Relaxed surfaces of TaMo5 (C2/m)

Miller indices refer to the conventional cell with roughly a = 10.0 Å, b = 3.1 Å, c = 6.3 Å, beta = 108.4°. A slab's termination, or an adsorbate's site, needn't be the most stable one. Unless it was free, the lattice is the bulk crystal's, which may come from another functional.

A (310) slab (25 Mo and 5 Ta atoms), relaxed in PBEsol:
30
Lattice="6.3055 0 0 1.5768 6.6857 0 0 0 23.8452" pbc="T T F"
Ta 1.576 2.237 7.487
Mo 3.188 4.467 7.548
Mo 4.73 2.234 7.567
Mo 6.275 4.484 7.554
Mo 4.742 6.674 7.574
Mo 7.875 6.673 7.566
Mo 1.591 0.015 9.674
Mo 4.715 0.017 9.679
Mo 3.164 2.216 9.7
Mo 6.295 2.221 9.696
Ta 1.578 4.452 9.693
Mo 4.729 4.462 9.68
Ta 0 0 11.923
Mo 3.153 0 11.923
Mo 1.593 2.236 11.913
Mo 4.713 2.246 11.907
Mo 3.17 4.44 11.938
Mo 6.289 4.45 11.932
Mo 1.587 4.465 14.149
Mo 4.718 4.469 14.145
Mo 3.153 2.224 14.165
Ta 6.304 2.234 14.153
Mo 3.167 6.668 14.166
Mo 6.291 6.671 14.171
Mo 0.007 0.013 16.279
Mo 3.14 0.011 16.271
Mo 1.608 2.202 16.292
Mo 4.694 2.219 16.297
Mo 3.153 4.452 16.279
Ta 6.306 4.449 16.359

A (11-2) slab (25 Mo and 5 Ta atoms), relaxed in PBEsol:
30
Lattice="5.2275 0 0 1.4261 8.0638 0 0 0 23.8401" pbc="T T F"
Ta 4.262 2.015 7.477
Mo 1.852 3.361 7.543
Mo 1.438 0.65 7.568
Mo 4.773 4.736 7.557
Mo 2.382 6.046 7.572
Mo 5.228 7.368 7.578
Mo 5.217 0.007 9.675
Mo 2.835 1.323 9.695
Mo 0.489 2.675 9.692
Ta 3.334 4.02 9.689
Mo 6.168 5.38 9.677
Mo 3.814 6.739 9.682
Mo 1.442 0.691 11.911
Mo 4.279 2.013 11.92
Mo 1.889 3.335 11.929
Mo 4.766 4.691 11.932
Ta 2.378 6.045 11.92
Mo 5.218 7.398 11.908
Mo 2.842 1.351 14.148
Mo 0.495 2.703 14.145
Ta 5.224 0.006 14.151
Mo 3.341 4.019 14.165
Mo 6.17 5.351 14.158
Mo 3.816 6.71 14.163
Mo 1.478 0.665 16.297
Mo 1.893 3.376 16.272
Mo 4.757 4.721 16.262
Mo 2.374 6.044 16.268
Mo 5.211 7.354 16.283
Ta 4.296 2.011 16.363

A (20-1) slab (15 Mo and 3 Ta atoms), relaxed in PBEsol with the first 6 atoms held:
18
Lattice="3.1511 0 0 1.5755 6.6872 0 0 0 26.0705" pbc="T T F"
Ta 0 0 11.912
Mo 1.576 2.256 11.909
Mo 3.151 4.431 11.916
Mo 3.151 2.229 14.141
Mo 1.576 4.454 14.121
Mo 1.576 0.005 14.162
Ta 1.576 2.233 7.469
Mo 3.151 4.495 7.569
Mo 1.576 6.659 7.56
Mo 1.576 0.009 9.657
Mo 3.151 2.232 9.69
Mo 1.576 4.45 9.672
Mo 3.151 0.027 16.38
Mo 1.576 2.205 16.386
Ta 3.151 4.457 16.376
Mo 3.151 2.231 18.495
Mo 1.576 4.467 18.54
Mo 3.151 6.68 18.501

A (111) slab (25 Mo and 5 Ta atoms), relaxed in PBEsol with the first 12 atoms held:
30
Lattice="5.2275 0 0 -0.9522 6.9844 0 0 0 26.4978" pbc="T T F"
Mo 0.49 0.794 11.328
Mo 1.886 3.088 11.297
Ta 3.326 5.433 11.312
Mo 3.327 1.165 12.599
Mo -0.46 3.48 12.596
Mo 0.934 5.836 12.602
Mo 0.936 1.537 13.87
Ta 2.376 3.882 13.886
Mo 3.816 6.227 13.901
Mo 3.818 1.929 15.17
Mo -0.016 4.285 15.175
Mo 1.425 6.599 15.172
Mo 3.807 2.045 7.649
Mo 1.518 6.648 7.639
Mo 0.022 4.315 7.668
Ta 0.024 0.024 8.697
Mo 1.453 2.363 8.734
Mo 2.839 4.671 8.722
Mo 2.837 0.385 10.015
Mo 4.261 2.695 10.016
Mo 0.473 5.021 10.015
Mo 5.225 0.005 16.451
Ta 1.429 2.34 16.464
Mo 2.882 4.688 16.47
Mo 2.863 0.351 17.756
Mo 4.246 2.713 17.755
Mo 0.463 5.031 17.769
Mo 3.294 5.368 18.839
Ta 0.444 0.727 18.909
Mo 1.905 3.127 18.868

A (51-1) slab (70 Mo and 14 Ta atoms), relaxed in PBEsol:
84
Lattice="8.189 0 0 3.6445 13.6187 0 0 0 26.7214" pbc="T T F"
Mo 2.775 1.509 7.696
Mo 5.405 1.458 7.655
Mo 8.208 1.502 7.71
Ta 4.592 3.9 8.349
Mo 1.826 3.867 8.439
Mo 7.351 3.868 8.419
Ta 6.446 10.734 8.409
Mo 3.686 10.758 8.494
Mo 9.178 10.814 8.482
Mo 10.968 13.136 9.138
Mo 9.114 6.244 9.179
Mo 3.634 6.318 9.22
Mo 6.382 6.294 9.215
Mo 5.492 13.146 9.162
Mo 8.211 13.143 9.156
Mo 2.775 8.742 9.94
Ta 8.198 8.723 9.899
Mo 0.918 1.947 10.022
Mo 3.603 1.947 10.038
Ta 6.341 1.945 10.022
Mo 5.445 8.721 9.964
Mo 2.737 4.367 10.826
Mo 5.455 4.398 10.849
Mo 8.195 4.382 10.833
Mo 4.528 11.168 10.796
Mo 7.255 11.183 10.833
Mo 9.98 11.182 10.807
Mo 4.563 6.822 11.643
Mo 2.737 0.002 11.675
Mo 7.256 6.804 11.658
Ta 10.001 6.819 11.653
Mo 9.064 13.6 11.706
Ta 11.818 13.609 11.69
Mo 4.539 2.413 12.541
Mo 3.627 9.243 12.484
Mo 6.361 9.226 12.469
Mo 9.088 9.255 12.495
Mo 1.813 2.43 12.558
Mo 7.274 2.44 12.561
Mo 6.393 4.874 13.349
Mo 8.216 11.686 13.347
Ta 3.641 4.864 13.361
Mo 9.078 4.855 13.372
Ta 5.463 11.674 13.361
Mo 10.9 11.662 13.375
Mo 3.655 0.485 14.238
Mo 6.383 0.474 14.226
Mo 2.743 7.316 14.18
Mo 5.469 7.299 14.163
Mo 8.197 7.289 14.161
Mo 0.922 0.503 14.253
Mo 4.545 9.727 15.046
Ta 7.298 9.738 15.032
Mo 10.051 9.748 15.015
Mo 2.719 2.907 15.078
Ta 5.47 2.91 15.068
Mo 8.215 2.925 15.064
Mo 1.827 5.331 15.873
Mo 7.276 5.347 15.889
Mo 4.545 5.362 15.895
Mo 3.672 12.165 15.889
Mo 6.398 12.18 15.925
Mo 9.135 12.166 15.914
Mo 3.679 7.782 16.684
Mo 6.364 7.781 16.7
Ta 9.13 7.784 16.699
Mo 1.837 1.008 16.758
Mo 4.507 0.987 16.782
Ta 7.273 1.006 16.823
Mo 3.648 3.41 17.501
Mo 9.089 3.435 17.506
Mo 6.357 3.485 17.542
Mo 5.434 10.201 17.559
Mo 8.148 10.212 17.584
Mo 10.904 10.205 17.565
Mo 9.938 12.534 18.24
Mo 7.24 12.59 18.228
Mo 5.456 5.862 18.282
Mo 8.12 5.861 18.302
Ta 4.481 12.614 18.313
Ta 2.69 5.828 18.372
Mo 4.507 8.22 19.026
Mo 7.263 8.227 19.011
Mo 10.066 8.271 19.066

A (31-3) slab (70 Mo and 14 Ta atoms), relaxed in PBEsol:
84
Lattice="8.189 0 0 1.8169 13.6177 0 0 0 26.7293" pbc="T T F"
Mo 5.47 4.332 7.713
Mo 8.219 4.33 7.7
Mo 2.687 4.375 7.659
Ta 1.85 1.945 8.351
Mo 4.618 1.957 8.425
Mo 7.279 1.963 8.449
Ta 2.787 8.722 8.417
Mo 5.539 8.648 8.47
Mo 8.228 8.684 8.51
Mo 4.584 6.334 9.142
Mo 1.829 6.294 9.165
Mo 7.314 6.307 9.161
Mo 2.718 13.148 9.229
Mo 8.185 13.14 9.221
Mo 5.479 13.211 9.175
Ta 4.547 10.734 9.9
Mo 7.312 10.713 9.943
Mo 0.874 3.895 10.036
Ta 3.607 3.89 10.032
Mo 6.37 3.881 10.023
Mo 1.794 10.729 9.969
Mo 5.46 1.467 10.833
Mo 8.192 1.453 10.832
Mo 3.603 8.272 10.832
Mo 6.331 8.29 10.803
Mo 9.076 8.269 10.815
Mo 2.722 1.439 10.854
Ta 5.44 5.844 11.694
Mo 8.196 5.828 11.684
Mo 2.685 5.859 11.705
Ta 6.355 12.632 11.656
Mo 9.105 12.63 11.652
Mo 3.605 12.651 11.656
Mo 7.276 3.416 12.542
Mo 2.712 10.215 12.479
Mo 5.434 10.199 12.499
Mo 8.177 10.221 12.479
Mo 1.807 3.409 12.559
Mo 4.535 3.397 12.569
Mo 0.93 0.955 13.359
Mo 3.614 0.986 13.371
Ta 6.367 0.97 13.365
Mo 1.844 7.76 13.361
Mo 4.518 7.798 13.369
Ta 7.275 7.779 13.365
Mo 0.928 5.359 14.23
Mo 4.554 12.149 14.17
Mo 7.275 12.143 14.188
Mo 1.827 12.161 14.16
Mo 3.649 5.343 14.251
Mo 6.374 5.337 14.25
Mo 3.677 9.699 15.025
Mo 6.354 9.731 15.045
Ta 9.11 9.714 15.035
Mo 2.756 2.907 15.073
Mo 5.445 2.928 15.077
Ta 8.195 2.926 15.074
Mo 1.822 0.502 15.876
Mo 4.542 0.488 15.897
Mo 7.274 0.474 15.896
Mo 2.758 7.286 15.897
Mo 5.475 7.289 15.915
Mo 8.219 7.269 15.926
Ta 2.755 11.668 16.697
Mo 5.488 11.664 16.693
Mo 8.181 11.677 16.707
Ta 1.814 4.825 16.83
Mo 4.567 4.829 16.76
Mo 7.238 4.845 16.786
Mo 3.643 2.41 17.5
Mo 6.365 2.419 17.508
Mo 0.883 2.347 17.554
Mo 1.777 9.225 17.588
Mo 4.532 9.265 17.564
Mo 7.236 9.251 17.568
Mo 6.322 6.874 18.219
Ta 3.575 6.836 18.313
Mo 9.011 6.91 18.259
Mo 7.271 13.595 18.28
Mo 9.932 13.601 18.304
Ta 4.511 13.613 18.379
Mo 6.331 11.228 19.03
Mo 9.08 11.226 19.016
Mo 3.674 11.183 19.07

A (113) slab (70 Mo and 14 Ta atoms), relaxed in PBEsol:
84
Lattice="5.2275 0 0 1.8944 22.6473 0 0 0 26.0099" pbc="T T F"
Ta 1.947 22.599 7.661
Mo 3.42 20.31 7.911
Mo 2.53 8.948 7.963
Mo 3.718 6.718 8.144
Mo 4.682 17.983 8.127
Mo 5.241 4.378 8.448
Mo 6.168 15.696 8.458
Mo 1.425 2.038 8.634
Mo 2.389 13.383 8.692
Mo 4.754 22.41 8.847
Mo 3.782 11.087 8.912
Ta 5.271 8.754 9.047
Ta 6.207 20.07 8.991
Mo 1.449 6.427 9.3
Mo 2.395 17.743 9.296
Mo 2.86 4.11 9.53
Mo 3.786 15.415 9.545
Mo 4.268 1.847 9.757
Mo 5.228 13.147 9.819
Mo 1.419 10.879 10.045
Mo 2.385 22.169 10.128
Mo 2.857 8.557 10.375
Mo 3.786 19.884 10.363
Ta 4.26 6.243 10.629
Ta 5.196 17.567 10.618
Mo 0.47 3.919 10.852
Mo 1.408 15.243 10.865
Mo 1.867 1.601 11.112
Mo 2.809 12.933 11.122
Mo 4.261 10.625 11.38
Mo 5.226 21.935 11.407
Mo 5.716 8.318 11.687
Mo 6.657 19.639 11.694
Mo 1.879 6.003 11.949
Mo 2.813 17.325 11.947
Ta 3.318 3.675 12.191
Ta 4.259 15.002 12.204
Mo 4.773 1.356 12.448
Mo 5.713 12.678 12.453
Mo 1.882 10.364 12.706
Mo 2.835 21.682 12.732
Mo 3.324 8.056 13.005
Mo 4.271 19.38 13.005
Mo 4.766 5.749 13.304
Mo 5.708 17.078 13.278
Mo 0.936 3.435 13.557
Mo 1.876 14.757 13.562
Ta 2.39 1.111 13.806
Ta 3.33 12.438 13.819
Mo 4.769 10.11 14.061
Mo 5.73 21.435 14.063
Mo 0.932 7.795 14.323
Mo 1.886 19.122 14.316
Mo 2.387 5.488 14.63
Mo 3.317 16.825 14.603
Mo 3.84 3.18 14.888
Mo 4.782 14.512 14.898
Mo 5.241 0.87 15.145
Mo 6.179 12.194 15.158
Ta 2.388 9.87 15.381
Ta 3.347 21.193 15.392
Mo 3.791 7.556 15.635
Mo 4.757 18.876 15.647
Mo 6.158 16.591 15.882
Mo 5.229 5.234 15.965
Mo 1.421 2.966 16.191
Mo 2.381 14.266 16.252
Mo 2.862 0.698 16.465
Mo 3.789 12.002 16.479
Mo 5.199 9.685 16.71
Mo 6.148 21.018 16.714
Ta 1.377 7.358 16.963
Ta 2.336 18.69 17.019
Mo 2.866 5.026 17.098
Mo 3.788 16.35 17.163
Mo 4.259 2.73 17.318
Mo 5.224 14.075 17.376
Mo 0.48 0.417 17.552
Mo 1.407 11.735 17.562
Mo 2.931 9.395 17.866
Mo 3.861 20.777 17.883
Mo 4.118 7.165 18.047
Mo 5.123 18.45 18.099
Ta 1.368 16.161 18.349

A (113) slab (35 Mo and 7 Ta atoms), relaxed in PBEsol with the first 16 atoms held:
42
Lattice="5.2275 0 0 0.9472 11.3237 0 0 0 25.7541" pbc="T T F"
Mo 0.49 3.898 10.88
Mo 1.886 1.588 11.131
Mo 4.274 10.608 11.418
Mo 5.715 8.303 11.704
Mo 1.884 5.994 11.956
Ta 3.326 3.67 12.211
Mo 4.767 1.347 12.467
Mo 1.883 10.361 12.719
Mo 3.324 8.056 13.005
Mo 4.765 5.752 13.291
Mo 0.934 3.443 13.543
Ta 2.376 1.119 13.799
Mo 4.765 10.119 14.054
Mo 0.933 7.81 14.306
Mo 2.375 5.505 14.592
Mo 3.816 3.201 14.878
Ta 1.004 11.274 7.668
Mo 2.485 8.976 7.92
Mo 3.741 6.656 8.142
Mo 5.252 4.365 8.456
Mo 1.445 2.03 8.647
Mo 3.814 11.081 8.856
Ta 5.271 8.738 9.001
Mo 1.449 6.411 9.311
Mo 2.864 4.098 9.545
Mo 4.287 1.839 9.774
Mo 1.439 10.839 10.131
Mo 2.846 8.555 10.366
Ta 4.264 6.229 10.624
Mo 5.225 0.887 15.141
Ta 2.383 9.883 15.376
Mo 3.787 7.569 15.622
Mo 5.22 5.247 15.943
Mo 1.408 2.987 16.18
Mo 2.835 0.714 16.46
Mo 5.184 9.703 16.702
Ta 1.372 7.371 16.95
Mo 2.853 5.048 17.079
Mo 4.24 2.756 17.309
Mo 0.457 0.44 17.534
Mo 2.923 9.408 17.86
Mo 4.121 7.177 18.035
